Relaxed structures: Al2InP3

Biaxial strain was applied to Al2InP3 in the (10-10) plane. Positive strain is tensile. Indices refer to the conventional cell of the ordered crystal (P6322). On the hexagonal axes of the simpler crystal in which In and Al aren't told apart, (10-10) is of the type {11-20}. The atoms and the rest of the lattice relaxed, so that the only stress is the imposed one.

Al2InP3 (P6322), relaxed in PBEsol+D3(BJ) (GPAW):
{"group": "P6_322", "cell": {"a": 6.269, "c": 6.02}, "sites": [["Al", "2b", 0, 0, 0.25], ["Al", "2d", "1/3", "2/3", 0.75], ["In", "2c", "1/3", "2/3", 0.25], ["P", "6g", 0, 0.3204, 0]]}

Al2InP3 (P6322), relaxed in r2SCAN+rVV10 (our DFT code):
{"group": "P6_322", "cell": {"a": 6.387, "c": 6.016}, "sites": [["Al", "2b", 0, 0, 0.25], ["Al", "2d", "1/3", "2/3", 0.75], ["In", "2c", "1/3", "2/3", 0.25], ["P", "6g", 0, 0.3205, 0]]}

Al2InP3 (P6322), relaxed in TM (VASP):
{"group": "P6_322", "cell": {"a": 6.327, "c": 6.027}, "sites": [["Al", "2b", 0, 0, 0.25], ["Al", "2d", "1/3", "2/3", 0.75], ["In", "2c", "1/3", "2/3", 0.25], ["P", "6g", 0, 0.3195, 0]]}

Al2InP3 (P6322), -1.2% biaxial strain in the (10-10) plane, relaxed in r2SCAN (our DFT code):
{"group": "C222_1", "cell": {"a": 6.328, "b": 11.219, "c": 5.951}, "sites": [["Al", "4b", 0, 0.166, 0.25], ["Al", "4b", 0, 0.4997, 0.25], ["In", "4b", 0, 0.1667, 0.75], ["P", "4a", 0.1792, 0, 0.5], ["P", "8c", 0.1599, 0.3398, 0.5015]]}

Al2InP3 (P6322), -1.2% biaxial strain in the (10-10) plane, relaxed in PBEsol (our DFT code):
{"group": "C222_1", "cell": {"a": 6.265, "b": 11.145, "c": 5.996}, "sites": [["Al", "4b", 0, 0.1662, 0.25], ["Al", "4b", 0, 0.4996, 0.25], ["In", "4b", 0, 0.1665, 0.75], ["P", "4a", 0.1789, 0, 0.5], ["P", "8c", 0.1589, 0.3399, 0.5015]]}

Al2InP3 (P6322), -1.2% biaxial strain in the (10-10) plane, relaxed in r2SCAN+rVV10 (our DFT code):
{"group": "C222_1", "cell": {"a": 6.31, "b": 11.189, "c": 5.944}, "sites": [["Al", "4b", 0, 0.166, 0.25], ["Al", "4b", 0, 0.4997, 0.25], ["In", "4b", 0, 0.1667, 0.75], ["P", "4a", 0.179, 0, 0.5], ["P", "8c", 0.1598, 0.3398, 0.5015]]}

Al2InP3 (P6322), -1.2% biaxial strain in the (10-10) plane, relaxed in TM (VASP):
{"group": "C222_1", "cell": {"a": 6.251, "b": 11.108, "c": 5.953}, "sites": [["Al", "4b", 0, 0.1663, 0.25], ["Al", "4b", 0, 0.4996, 0.25], ["In", "4b", 0, 0.1666, 0.75], ["P", "4a", 0.1793, 0, 0.5], ["P", "8c", 0.1587, 0.3402, 0.5014]]}

Al2InP3 (P6322), -1.2% biaxial strain in the (10-10) plane, relaxed in HSE06 (our DFT code):
{"group": "C222_1", "cell": {"a": 6.312, "b": 11.186, "c": 5.931}, "sites": [["Al", "4b", 0, 0.1659, 0.25], ["Al", "4b", 0, 0.4997, 0.25], ["In", "4b", 0, 0.1667, 0.75], ["P", "4a", 0.1786, 0, 0.5], ["P", "8c", 0.1599, 0.3396, 0.5016]]}

Al2InP3 (P6322), -2.4% biaxial strain in the (10-10) plane, relaxed in r2SCAN (our DFT code):
{"group": "C222_1", "cell": {"a": 6.251, "b": 11.349, "c": 5.879}, "sites": [["Al", "4b", 0, 0.1651, 0.25], ["Al", "4b", 0, 0.4993, 0.25], ["In", "4b", 0, 0.1668, 0.75], ["P", "4a", 0.1785, 0, 0.5], ["P", "8c", 0.1593, 0.3399, 0.503]]}

Al2InP3 (P6322), -2.4% biaxial strain in the (10-10) plane, relaxed in PBEsol (our DFT code):
{"group": "C222_1", "cell": {"a": 6.189, "b": 11.28, "c": 5.923}, "sites": [["Al", "4b", 0, 0.1655, 0.25], ["Al", "4b", 0, 0.4993, 0.25], ["In", "4b", 0, 0.1665, 0.75], ["P", "4a", 0.1776, 0, 0.5], ["P", "8c", 0.1578, 0.34, 0.5029]]}

Al2InP3 (P6322), -2.4% biaxial strain in the (10-10) plane, relaxed in r2SCAN+rVV10 (our DFT code):
{"group": "C222_1", "cell": {"a": 6.234, "b": 11.32, "c": 5.872}, "sites": [["Al", "4b", 0, 0.1652, 0.25], ["Al", "4b", 0, 0.4993, 0.25], ["In", "4b", 0, 0.1668, 0.75], ["P", "4a", 0.1782, 0, 0.5], ["P", "8c", 0.1591, 0.3398, 0.5029]]}

Al2InP3 (P6322), -2.4% biaxial strain in the (10-10) plane, relaxed in TM (VASP):
{"group": "C222_1", "cell": {"a": 6.175, "b": 11.245, "c": 5.881}, "sites": [["Al", "4b", 0, 0.1656, 0.25], ["Al", "4b", 0, 0.4992, 0.25], ["In", "4b", 0, 0.1668, 0.75], ["P", "4a", 0.1779, 0, 0.5], ["P", "8c", 0.1574, 0.3403, 0.5027]]}

Al2InP3 (P6322), -2.4% biaxial strain in the (10-10) plane, relaxed in HSE06 (our DFT code):
{"group": "C222_1", "cell": {"a": 6.235, "b": 11.317, "c": 5.859}, "sites": [["Al", "4b", 0, 0.1652, 0.25], ["Al", "4b", 0, 0.4994, 0.25], ["In", "4b", 0, 0.1669, 0.75], ["P", "4a", 0.1778, 0, 0.5], ["P", "8c", 0.1591, 0.3397, 0.5029]]}

Al2InP3 (P6322), -3.6% biaxial strain in the (10-10) plane, relaxed in r2SCAN (our DFT code):
{"group": "C222_1", "cell": {"a": 6.174, "b": 11.492, "c": 5.806}, "sites": [["Al", "4b", 0, 0.1636, 0.25], ["Al", "4b", 0, 0.4989, 0.25], ["In", "4b", 0, 0.1673, 0.75], ["P", "4a", 0.1772, 0, 0.5], ["P", "8c", 0.1583, 0.34, 0.5043]]}

Al2InP3 (P6322), -3.6% biaxial strain in the (10-10) plane, relaxed in PBEsol (our DFT code):
{"group": "C222_1", "cell": {"a": 6.112, "b": 11.426, "c": 5.85}, "sites": [["Al", "4b", 0, 0.1647, 0.25], ["Al", "4b", 0, 0.4989, 0.25], ["In", "4b", 0, 0.1667, 0.75], ["P", "4a", 0.176, 0, 0.5], ["P", "8c", 0.1562, 0.34, 0.5042]]}

Al2InP3 (P6322), -3.6% biaxial strain in the (10-10) plane, relaxed in PBEsol+D3(BJ) (GPAW):
{"group": "C222_1", "cell": {"a": 6.044, "b": 11.3, "c": 5.802}, "sites": [["Al", "4b", 0, 0.1655, 0.25], ["Al", "4b", 0, 0.4991, 0.25], ["In", "4b", 0, 0.1666, 0.75], ["P", "4a", 0.1746, 0, 0.5], ["P", "8c", 0.155, 0.3398, 0.5034]]}

Al2InP3 (P6322), -3.6% biaxial strain in the (10-10) plane, relaxed in r2SCAN+rVV10 (our DFT code):
{"group": "C222_1", "cell": {"a": 6.157, "b": 11.463, "c": 5.8}, "sites": [["Al", "4b", 0, 0.164, 0.25], ["Al", "4b", 0, 0.4989, 0.25], ["In", "4b", 0, 0.1672, 0.75], ["P", "4a", 0.1768, 0, 0.5], ["P", "8c", 0.1579, 0.3399, 0.5042]]}

Al2InP3 (P6322), -3.6% biaxial strain in the (10-10) plane, relaxed in TM (VASP):
{"group": "C222_1", "cell": {"a": 6.099, "b": 11.395, "c": 5.809}, "sites": [["Al", "4b", 0, 0.1649, 0.25], ["Al", "4b", 0, 0.4989, 0.25], ["In", "4b", 0, 0.167, 0.75], ["P", "4a", 0.176, 0, 0.5], ["P", "8c", 0.1558, 0.3404, 0.504]]}

Al2InP3 (P6322), -3.6% biaxial strain in the (10-10) plane, relaxed in HSE06 (our DFT code):
{"group": "C222_1", "cell": {"a": 6.158, "b": 11.467, "c": 5.787}, "sites": [["Al", "4b", 0, 0.1639, 0.25], ["Al", "4b", 0, 0.4989, 0.25], ["In", "4b", 0, 0.1673, 0.75], ["P", "4a", 0.1765, 0, 0.5], ["P", "8c", 0.158, 0.3398, 0.5042]]}

Al2InP3 (P6322), -3.6% biaxial strain in the (10-10) plane, relaxed in LDA (CP2K):
{"group": "C222_1", "cell": {"a": 6.09, "b": 11.372, "c": 5.801}, "sites": [["Al", "4b", 0, 0.1644, 0.25], ["Al", "4b", 0, 0.4987, 0.25], ["In", "4b", 0, 0.1668, 0.75], ["P", "4a", 0.1767, 0, 0.5], ["P", "8c", 0.1565, 0.3402, 0.5046]]}

Al2InP3 (P6322), -3.6% biaxial strain in the (10-10) plane, other dimensions held, relaxed in r2SCAN (our DFT code):
{"group": "C222_1", "cell": {"a": 6.174, "b": 11.094, "c": 5.806}, "sites": [["Al", "4b", 0, 0.1661, 0.25], ["Al", "4b", 0, 0.4996, 0.25], ["In", "4b", 0, 0.1666, 0.75], ["P", "4a", 0.178, 0, 0.5], ["P", "8c", 0.1585, 0.3398, 0.5019]]}

Al2InP3 (P6322), -3.6% biaxial strain in the (10-10) plane, other dimensions held, relaxed in PBEsol (our DFT code):
{"group": "C222_1", "cell": {"a": 6.112, "b": 10.982, "c": 5.85}, "sites": [["Al", "4b", 0, 0.1663, 0.25], ["Al", "4b", 0, 0.4995, 0.25], ["In", "4b", 0, 0.1665, 0.75], ["P", "4a", 0.1777, 0, 0.5], ["P", "8c", 0.1574, 0.34, 0.5017]]}

Al2InP3 (P6322), -3.6% biaxial strain in the (10-10) plane, other dimensions held, relaxed in r2SCAN+rVV10 (our DFT code):
{"group": "C222_1", "cell": {"a": 6.157, "b": 11.062, "c": 5.8}, "sites": [["Al", "4b", 0, 0.1661, 0.25], ["Al", "4b", 0, 0.4996, 0.25], ["In", "4b", 0, 0.1666, 0.75], ["P", "4a", 0.1778, 0, 0.5], ["P", "8c", 0.1584, 0.3398, 0.5019]]}

Al2InP3 (P6322), -3.6% biaxial strain in the (10-10) plane, other dimensions held, relaxed in TM (VASP):
{"group": "C222_1", "cell": {"a": 6.099, "b": 10.959, "c": 5.809}, "sites": [["Al", "4b", 0, 0.1662, 0.25], ["Al", "4b", 0, 0.4995, 0.25], ["In", "4b", 0, 0.1668, 0.75], ["P", "4a", 0.1779, 0, 0.5], ["P", "8c", 0.1571, 0.3403, 0.5015]]}

Al2InP3 (P6322), -3.6% biaxial strain in the (10-10) plane, other dimensions held, relaxed in HSE06 (our DFT code):
{"group": "C222_1", "cell": {"a": 6.158, "b": 11.065, "c": 5.787}, "sites": [["Al", "4b", 0, 0.1661, 0.25], ["Al", "4b", 0, 0.4996, 0.25], ["In", "4b", 0, 0.1666, 0.75], ["P", "4a", 0.1775, 0, 0.5], ["P", "8c", 0.1584, 0.3397, 0.5018]]}
